Relaxed surfaces of Mo3Te3S (R-3)

Miller indices refer to the conventional cell with roughly a = 10.0 Å, c = 11.8 Å. A slab's termination, or an adsorbate's site, needn't be the most stable one. Unless it was free, the lattice is the bulk crystal's, which may come from another functional.

A (10-11) slab (12 Mo, 4 S and 12 Te atoms), relaxed in RPBE:
28
Lattice="7.2177 0 0 -0.0588 7.2175 0 0 0 27.3539" pbc="T T F"
Te 5.25 2.729 7.297
S 1.788 1.823 8.27
Mo 3.001 3.869 8.322
Te 4.379 6.296 8.309
Te 0.738 5.253 9.085
Mo 3.86 1.664 9.541
Mo 5.348 4.008 9.765
Mo 1.688 2.93 10.433
Mo 3.102 5.288 10.635
Te 6.288 1.708 10.964
S 5.222 5.256 11.814
Te 2.67 0.698 11.86
Mo 4.025 3.144 11.942
Te 1.652 4.334 12.83
Te 5.272 2.646 14.524
Mo 2.899 3.836 15.412
S 1.702 1.724 15.539
Te 4.254 6.283 15.494
Te 0.636 5.273 16.39
Mo 3.822 1.693 16.718
Mo 5.236 4.051 16.921
Mo 1.575 2.972 17.589
Mo 3.064 5.316 17.812
Te 6.186 1.727 18.269
Te 2.545 0.684 19.044
Mo 3.922 3.111 19.032
S 5.136 5.157 19.083
Te 1.673 4.252 20.057

A (10-11) slab with H added as an adsorbate (1 H, 12 Mo, 4 S and 12 Te atoms), relaxed in RPBE with the first 19 atoms held:
29
Lattice="7.2177 0 0 -0.0588 7.2175 0 0 0 27.3539" pbc="T T F"
Te 5.25 2.729 6.047
S 1.788 1.823 7.02
Mo 3.001 3.869 7.072
Te 4.379 6.296 7.059
Te 0.738 5.253 7.835
Mo 3.86 1.664 8.291
Mo 5.348 4.008 8.515
Mo 1.688 2.93 9.183
Mo 3.102 5.288 9.385
Te 6.288 1.708 9.714
Te 2.67 0.698 10.61
S 5.222 5.256 10.564
Mo 4.025 3.144 10.692
Te 1.652 4.334 11.58
Te 5.272 2.646 13.274
Mo 2.899 3.836 14.162
Te 4.254 6.283 14.244
S 1.702 1.724 14.289
Te 0.636 5.273 15.14
Mo 3.827 1.679 15.46
Mo 5.243 4.045 15.669
Mo 1.596 2.92 16.358
Mo 3.071 5.303 16.556
Te 6.193 1.64 16.958
Mo 3.978 3.053 17.737
Te 2.551 0.7 17.815
S 5.131 5.154 17.849
H 0.586 3.419 17.958
Te 1.842 4.356 18.889

A (10-11) slab with H added as an adsorbate (1 H, 12 Mo, 4 S and 12 Te atoms), relaxed in RPBE with the first 19 atoms held:
29
Lattice="7.2177 0 0 -0.0588 7.2175 0 0 0 27.3539" pbc="T T F"
Te 5.25 2.729 6.047
S 1.788 1.823 7.02
Mo 3.001 3.869 7.072
Te 4.379 6.296 7.059
Te 0.738 5.253 7.835
Mo 3.86 1.664 8.291
Mo 5.348 4.008 8.515
Mo 1.688 2.93 9.183
Mo 3.102 5.288 9.385
Te 6.288 1.708 9.714
Te 2.67 0.698 10.61
S 5.222 5.256 10.564
Mo 4.025 3.144 10.692
Te 1.652 4.334 11.58
Te 5.272 2.646 13.274
Mo 2.899 3.836 14.162
Te 4.254 6.283 14.244
S 1.702 1.724 14.289
Te 0.636 5.273 15.14
Mo 3.846 1.692 15.436
Mo 5.232 4.067 15.678
Mo 1.623 2.934 16.34
Mo 3.057 5.306 16.567
Te 6.215 1.69 16.94
Mo 3.996 3.058 17.744
Te 2.563 0.733 17.803
S 5.098 5.164 17.875
H 2.052 5.671 18.302
Te 1.689 4.039 18.909

A (10-11) slab with H added as an adsorbate (1 H, 12 Mo, 4 S and 12 Te atoms), relaxed in RPBE with the first 19 atoms held:
29
Lattice="7.2177 0 0 -0.0588 7.2175 0 0 0 27.3539" pbc="T T F"
Te 5.25 2.729 6.047
S 1.788 1.823 7.02
Mo 3.001 3.869 7.072
Te 4.379 6.296 7.059
Te 0.738 5.253 7.835
Mo 3.86 1.664 8.291
Mo 5.348 4.008 8.515
Mo 1.688 2.93 9.183
Mo 3.102 5.288 9.385
Te 6.288 1.708 9.714
Te 2.67 0.698 10.61
S 5.222 5.256 10.564
Mo 4.025 3.144 10.692
Te 1.652 4.334 11.58
Te 5.272 2.646 13.274
Mo 2.899 3.836 14.162
Te 4.254 6.283 14.244
S 1.702 1.724 14.289
Te 0.636 5.273 15.14
Mo 3.829 1.681 15.465
Mo 5.231 4.024 15.678
Mo 1.594 2.93 16.363
Mo 3.022 5.251 16.579
Te 6.2 1.715 17.015
H 6.17 5.116 17.196
Te 2.497 0.663 17.797
Mo 3.911 3.012 17.77
S 5.001 5.152 18.034
Te 1.715 4.233 18.855

A (10-11) slab with OH added as an adsorbate (1 H, 12 Mo, 1 O, 4 S and 12 Te atoms), relaxed in RPBE with the first 19 atoms held:
30
Lattice="7.2177 0 0 -0.0588 7.2175 0 0 0 27.3539" pbc="T T F"
Te 5.25 2.729 6.047
S 1.788 1.823 7.02
Mo 3.001 3.869 7.072
Te 4.379 6.296 7.059
Te 0.738 5.253 7.835
Mo 3.86 1.664 8.291
Mo 5.348 4.008 8.515
Mo 1.688 2.93 9.183
Mo 3.102 5.288 9.385
Te 6.288 1.708 9.714
Te 2.67 0.698 10.61
S 5.222 5.256 10.564
Mo 4.025 3.144 10.692
Te 1.652 4.334 11.58
Te 5.272 2.646 13.274
Mo 2.899 3.836 14.162
Te 4.254 6.283 14.244
S 1.702 1.724 14.289
Te 0.636 5.273 15.14
Mo 3.793 1.656 15.477
Mo 5.231 4.03 15.658
Mo 1.636 2.954 16.363
Mo 3.046 5.388 16.621
Te 6.195 1.752 17.015
S 5.251 5.305 17.671
Te 2.677 0.728 17.843
Mo 4.002 3.291 17.96
Te 1.502 4.343 18.679
O 4.363 3.285 19.894
H 5.237 3.597 20.182

A (10-11) slab with OH added as an adsorbate (1 H, 12 Mo, 1 O, 4 S and 12 Te atoms), relaxed in RPBE with the first 19 atoms held:
30
Lattice="7.2177 0 0 -0.0588 7.2175 0 0 0 27.3539" pbc="T T F"
Te 5.25 2.729 6.047
S 1.788 1.823 7.02
Mo 3.001 3.869 7.072
Te 4.379 6.296 7.059
Te 0.738 5.253 7.835
Mo 3.86 1.664 8.291
Mo 5.348 4.008 8.515
Mo 1.688 2.93 9.183
Mo 3.102 5.288 9.385
Te 6.288 1.708 9.714
Te 2.67 0.698 10.61
S 5.222 5.256 10.564
Mo 4.025 3.144 10.692
Te 1.652 4.334 11.58
Te 5.272 2.646 13.274
Mo 2.899 3.836 14.162
Te 4.254 6.283 14.244
S 1.702 1.724 14.289
Te 0.636 5.273 15.14
Mo 3.764 1.654 15.493
Mo 5.293 4.081 15.655
Mo 1.59 2.956 16.356
Mo 3.046 5.313 16.565
Te 6.219 1.69 16.768
S 5.196 5.379 17.672
Te 2.622 0.699 17.849
Mo 4.098 3.26 17.915
Te 1.668 4.198 18.776
O 4.939 3.021 19.676
H 5.281 3.809 20.13
